Relaxed crystal structures

Rb2FeAl3 (P4/nmm), relaxed in r2SCAN:
{"group": "P4/nmm", "origin": 2, "cell": {"a": 4.216, "c": 23.587}, "sites": [["Rb", "2c", 0.25, 0.25, 0.091], ["Rb", "2c", 0.25, 0.25, 0.7147], ["Fe", "2c", 0.25, 0.25, 0.496], ["Al", "2c", 0.25, 0.25, 0.3698], ["Al", "4f", 0.75, 0.25, 0.4419]]}

Rb2FeAl3 (Pmma), relaxed in r2SCAN:
{"group": "Pmma", "cell": {"a": 4.226, "b": 4.221, "c": 47.221}, "sites": [["Al", "2e", 0.25, 0, 0.0177], ["Al", "2f", 0.75, 0.5, 0.0176], ["Fe", "2e", 0.75, 0, 0.0448], ["Fe", "2f", 0.25, 0.5, 0.0448], ["Al", "2e", 0.25, 0, 0.0733], ["Al", "2f", 0.75, 0.5, 0.0732], ["Al", "2e", 0.75, 0, 0.112], ["Al", "2f", 0.25, 0.5, 0.112], ["Rb", "2e", 0.25, 0, 0.1769], ["Rb", "2f", 0.75, 0.5, 0.2709], ["Rb", "2e", 0.25, 0, 0.3618], ["Rb", "2f", 0.75, 0.5, 0.4527]]}

Rb2FeAl3 (C2/m), relaxed in r2SCAN:
{"group": "C2/m", "cell": {"a": 6.437, "b": 7.419, "c": 58.479, "beta": 93.69}, "sites": [["Fe", "4i", 0.8442, 0, 0.0174], ["Fe", "4i", 0.2163, 0, 0.0565], ["Fe", "4i", 0.9116, 0, 0.0902], ["Al", "8j", 0.1601, 0.1865, 0.0179], ["Al", "8j", 0.8838, 0.1848, 0.0542], ["Al", "8j", 0.2275, 0.1959, 0.0935], ["Al", "4i", 0.5065, 0, 0.0309], ["Al", "4i", 0.552, 0, 0.0774], ["Al", "4i", 0.0236, 0, 0.1285], ["Rb", "4i", 0.5415, 0, 0.1449], ["Rb", "4i", 0.0751, 0, 0.199], ["Rb", "4i", 0.6134, 0, 0.2649], ["Rb", "4i", 0.1526, 0, 0.3325], ["Rb", "4i", 0.6913, 0, 0.3992], ["Rb", "4i", 0.2306, 0, 0.4667]]}

Fe3Al8 (Cmcm), relaxed in r2SCAN:
{"group": "Cmcm", "cell": {"a": 7.534, "b": 6.4, "c": 12.631}, "sites": [["Fe", "4c", 0, 0.1818, 0.25], ["Fe", "8f", 0, 0.1654, 0.5805], ["Al", "8f", 0, 0.4884, 0.1401], ["Al", "8g", 0.1815, 0.8498, 0.25], ["Al", "16h", 0.1864, 0.1494, 0.0822]]}

Rb2FeAl3 (P-1), relaxed in r2SCAN:
{"group": "P-1", "cell": {"a": 4.841, "b": 8.283, "c": 47.38, "alpha": 93.25, "beta": 95.38, "gamma": 89.98}, "sites": [["Rb", "2i", 0.1306, 0.2981, 0.1566], ["Rb", "2i", 0.2482, 0.6671, 0.2452], ["Rb", "2i", 0.3634, 0.2081, 0.3712], ["Rb", "2i", 0.4355, 0.7279, 0.4321], ["Rb", "2i", 0.0381, 0.7598, 0.53], ["Rb", "2i", 0.1624, 0.3033, 0.6634], ["Rb", "2i", 0.2327, 0.8246, 0.7287], ["Rb", "2i", 0.3464, 0.1969, 0.8443], ["Fe", "2i", 0.0155, 0.7432, 0.9791], ["Fe", "2i", 0.3047, 0.0194, 0.0597], ["Fe", "2i", 0.3047, 0.5194, 0.0597], ["Fe", "2i", 0.4462, 0.2432, 0.9791], ["Al", "2i", 0.0804, 0.9476, 0.1008], ["Al", "2i", 0.0805, 0.6173, 0.1009], ["Al", "2i", 0.0736, 0.7618, 0.0364], ["Al", "2i", 0.0999, 0.2743, 0.075], ["Al", "2i", 0.2055, 0.4843, 0.9516], ["Al", "2i", 0.2056, 0.9842, 0.9516], ["Al", "2i", 0.2575, 0.0027, 0.0082], ["Al", "2i", 0.2575, 0.5026, 0.0082], ["Al", "2i", 0.3956, 0.5522, 0.8991], ["Al", "2i", 0.3958, 0.882, 0.8992], ["Al", "2i", 0.4931, 0.2618, 0.0364], ["Al", "2i", 0.5377, 0.7743, 0.0749]]}
